Relaxed crystal structures

Ca2Co4Ge3P (P4mm), relaxed in r2SCAN:
{"group": "P4mm", "cell": {"a": 3.922, "c": 10.07}, "sites": [["Ca", "1a", 0, 0, 0], ["Ca", "1b", 0.5, 0.5, 0.4923], ["Co", "2c", 0.5, 0, 0.2342], ["Co", "2c", 0.5, 0, 0.7477], ["Ge", "1a", 0, 0, 0.3583], ["Ge", "1a", 0, 0, 0.6265], ["Ge", "1b", 0.5, 0.5, 0.8677], ["P", "1b", 0.5, 0.5, 0.1353]]}

Ca2Co4Ge3P (P4mm), relaxed in PBEsol:
{"group": "P4mm", "cell": {"a": 3.869, "c": 10.083}, "sites": [["Ca", "1a", 0, 0, 0], ["Ca", "1b", 0.5, 0.5, 0.4952], ["Co", "2c", 0.5, 0, 0.2342], ["Co", "2c", 0.5, 0, 0.7493], ["Ge", "1a", 0, 0, 0.3628], ["Ge", "1a", 0, 0, 0.6264], ["Ge", "1b", 0.5, 0.5, 0.8716], ["P", "1b", 0.5, 0.5, 0.1303]]}

Ca3Co4Ge4 (I-43m), relaxed in r2SCAN:
{"group": "I-43m", "cell": {"a": 7.28}, "sites": [["Ca", "6b", 0, 0.5, 0.5], ["Co", "8c", 0.1292, 0.1292, 0.1292], ["Ge", "8c", 0.3108, 0.3108, 0.3108]]}

Ca3Rh4Ge4 (Immm), relaxed in r2SCAN:
{"group": "Immm", "cell": {"a": 4.193, "b": 4.093, "c": 24.978}, "sites": [["Ca", "2a", 0, 0, 0], ["Ca", "4j", 0.5, 0, 0.3546], ["Rh", "4j", 0.5, 0, 0.0996], ["Rh", "4i", 0, 0, 0.2491], ["Ge", "4j", 0.5, 0, 0.1977], ["Ge", "4i", 0, 0, 0.4497]]}

CaPdGe (Imm2), relaxed in r2SCAN:
{"group": "Imm2", "cell": {"a": 4.398, "b": 7.177, "c": 7.531}, "sites": [["Ca", "2a", 0, 0, 0], ["Ca", "2b", 0, 0.5, 0.0981], ["Pd", "4d", 0, 0.2061, 0.3874], ["Ge", "4d", 0, 0.3142, 0.7153]]}
